Relaxed crystal structures

Cs2Fe2TiO5 (P-421m), relaxed in r2SCAN+U:
{"group": "P-42_1m", "cell": {"a": 8.252, "c": 6.207}, "sites": [["Cs", "4e", 0.3211, 0.1789, 0.5064], ["Ti", "2a", 0, 0, 0], ["Fe", "4e", 0.1235, 0.3765, 0.956], ["O", "2c", 0, 0.5, 1.1451], ["O", "8f", 0.0517, 0.1762, 0.835]]}

Cs3FeWO5 (Cmc21), relaxed in r2SCAN+U:
{"group": "Cmc2_1", "cell": {"a": 9.216, "b": 16.092, "c": 7.126}, "sites": [["Cs", "4a", 0, 0.1947, 0.25], ["Cs", "8b", 0.2886, -0.0961, 0.2499], ["Fe", "4a", 0, 0.0001, 0.001], ["W", "4a", 0, 0.334, 0.7064], ["O", "4a", 0, 0.006, 0.251], ["O", "4a", 0, 0.3351, 0.9574], ["O", "4a", 0, 0.4371, 0.6134], ["O", "8b", 0.1565, 0.2819, 0.6168]]}

Cs2WO4 (Pnma), no spin, relaxed in r2SCAN+U:
{"group": "Pnma", "cell": {"a": 8.556, "b": 6.594, "c": 11.691}, "sites": [["Cs", "4c", 0.6698, 0.25, 0.4182], ["Cs", "4c", -0.0063, 0.25, 0.7089], ["W", "4c", 0.2217, 0.25, 0.4211], ["O", "4c", 0.0138, 0.25, 0.4231], ["O", "4c", 0.2963, 0.25, 0.5638], ["O", "8d", 0.2912, 0.0286, 0.3498]]}

Ba3FeO4 (P63/m), relaxed in r2SCAN+U:
{"group": "P6_3/m", "cell": {"a": 7.789, "c": 5.971}, "sites": [["Ba", "6h", 0.3131, 0.2364, 0.25], ["Fe", "2c", "1/3", "2/3", 0.25], ["O", "6h", 0.0955, 0.4249, 0.25], ["O", "2b", 0, 0, 0]]}

Ba3FeO4 (R-3c), relaxed in r2SCAN+U:
{"group": "R-3c", "cell": {"a": 7.906, "c": 16.71}, "sites": [["Ba", "18e", 0.582, 0, 0.25], ["Fe", "6a", 0, 0, 0.25], ["O", "6b", 0, 0, 0], ["O", "18e", 0.2363, 0, 0.25]]}

BaFeO2 (C2/c), relaxed in r2SCAN+U:
{"group": "C2/c", "cell": {"a": 9.802, "b": 15.232, "c": 7.001, "beta": 130.34}, "sites": [["Ba", "4e", 0, 0.2282, 0.25], ["Ba", "8f", 0.227, 0.4617, 0.2892], ["Fe", "4e", 0, 0.8547, 0.25], ["Fe", "8f", 0.1606, 0.3254, 0.7993], ["O", "4e", 0, 0.5797, 0.25], ["O", "4e", 0, 0.9765, 0.25], ["O", "8f", 0.1876, 0.3623, 0.5633], ["O", "8f", 0.1974, 0.1961, 0.7988]]}

BaZnO2 (C2/c), no spin, relaxed in r2SCAN+U:
{"group": "C2/c", "cell": {"a": 10.363, "b": 14.979, "c": 6.886, "beta": 131.87}, "sites": [["Ba", "4e", 0, 0.2236, 0.25], ["Ba", "8f", 0.224, 0.4614, 0.2822], ["Zn", "4e", 0, 0.8732, 0.25], ["Zn", "8f", 0.1639, 0.3238, 0.8058], ["O", "4e", 0, 0.5882, 0.25], ["O", "4e", 0, 0.9954, 0.25], ["O", "8f", 0.2065, 0.3626, 0.5865], ["O", "8f", 0.1688, 0.1922, 0.782]]}

Ba2FeO3 (P1), relaxed in r2SCAN+U:
{"group": "P1", "cell": {"a": 7.265, "b": 7.305, "c": 7.334, "alpha": 70.67, "beta": 69.99, "gamma": 68.92}, "sites": [["Ba", "1a", 0, 0, 0], ["Ba", "1a", 0.1012, 0.877, 0.5368], ["Ba", "1a", 0.2224, 0.3573, 0.4381], ["Ba", "1a", 0.5261, 0.1142, 0.874], ["Ba", "1a", 0.6465, 0.5783, 0.774], ["Ba", "1a", 0.7555, 0.4386, 0.3165], ["Fe", "1a", 0.1291, 0.499, 0.9301], ["Fe", "1a", 0.3836, 0.7298, 0.1542], ["Fe", "1a", 0.6066, 0.9502, 0.382], ["O", "1a", 0.1164, 0.2427, 0.1167], ["O", "1a", 0.2772, 0.6211, 0.0466], ["O", "1a", 0.3632, 0.4686, 0.6624], ["O", "1a", 0.4164, 0.9884, 0.6267], ["O", "1a", 0.4916, 0.838, 0.2648], ["O", "1a", 0.6392, 0.1957, 0.2024], ["O", "1a", 0.8552, 0.7584, 0.4162], ["O", "1a", 0.8808, 0.2285, 0.654], ["O", "1a", 0.8908, 0.7176, 0.8809]]}

Ba2ZnO3 (R-3), no spin, relaxed in r2SCAN+U:
{"group": "R-3", "cell": {"a": 8.346, "c": 16.245}, "sites": [["Ba", "18f", 0.6107, -0.0316, 0.2465], ["Zn", "6c", 0, 0, 0.2356], ["Zn", "3a", 0, 0, 0], ["O", "6c", 0, 0, 0.1065], ["O", "3b", 0, 0, 0.5], ["O", "18f", 0.2317, 0.0059, 0.2606]]}

Ba2FeO3 (P21/c), relaxed in r2SCAN+U:
{"group": "P2_1/c", "cell": {"a": 5.868, "b": 10.682, "c": 7.445, "beta": 85.87}, "sites": [["Ba", "4e", 0.2641, 0.0954, 0.6544], ["Ba", "4e", 0.2426, 0.7876, 0.0116], ["Fe", "4e", 0.2797, 0.0727, 0.1981], ["O", "4e", 0.5566, 0.1278, 0.2893], ["O", "4e", 0.1851, 0.9253, 0.3203], ["O", "4e", 0.1928, 0.333, 0.5052]]}

Ba2FeO3 (P21/c), relaxed in HSE06:
{"group": "P2_1/c", "cell": {"a": 5.927, "b": 10.661, "c": 7.419, "beta": 86.11}, "sites": [["Ba", "4e", 0.258, 0.0953, 0.6615], ["Ba", "4e", 0.2423, 0.7851, 0.0106], ["Fe", "4e", 0.2839, 0.0731, 0.1982], ["O", "4e", 0.5594, 0.1265, 0.286], ["O", "4e", 0.1831, 0.9261, 0.3155], ["O", "4e", 0.1862, 0.3305, 0.5122]]}

Ba2FeO3 (Immm), relaxed in HSE06:
{"group": "Immm", "cell": {"a": 3.815, "b": 4.123, "c": 13.31}, "sites": [["Ba", "4i", 0, 0, 0.3533], ["Fe", "2a", 0, 0, 0], ["O", "2d", 0.5, 0, 0.5], ["O", "4i", 0, 0, 0.1485]]}

Ba3FeO4 (P63/m), relaxed in HSE06:
{"group": "P6_3/m", "cell": {"a": 7.758, "c": 6.043}, "sites": [["Ba", "6h", 0.3112, 0.2353, 0.25], ["Fe", "2c", "1/3", "2/3", 0.25], ["O", "6h", 0.0962, 0.4258, 0.25], ["O", "2b", 0, 0, 0]]}

CsLaFeO3 (P63/mmc), relaxed in r2SCAN+U:
{"group": "P6_3/mmc", "cell": {"a": 6.315, "c": 6.889}, "sites": [["Cs", "2c", "1/3", "2/3", 0.25], ["La", "2a", 0, 0, 0], ["Fe", "2d", "1/3", "2/3", 0.75], ["O", "6h", 0.8397, 0.6794, 0.25]]}

Ba2FeO3 (Immm), relaxed in r2SCAN+U:
{"group": "Immm", "cell": {"a": 3.818, "b": 4.132, "c": 13.362}, "sites": [["Ba", "4i", 0, 0, 0.3529], ["Fe", "2a", 0, 0, 0], ["O", "2d", 0.5, 0, 0.5], ["O", "4i", 0, 0, 0.1491]]}

Ba2FeO3 (Pnma), relaxed in r2SCAN+U:
{"group": "Pnma", "cell": {"a": 10.531, "b": 3.72, "c": 10.695}, "sites": [["Ba", "4c", 0.1654, 0.25, 0.466], ["Ba", "4c", 0.5107, 0.25, 0.666], ["Fe", "4c", 0.2589, 0.25, 0.1914], ["O", "4c", 0.1358, 0.25, 0.0553], ["O", "4c", 0.4396, 0.25, 0.1413], ["O", "4c", 0.2692, 0.25, 0.7726]]}
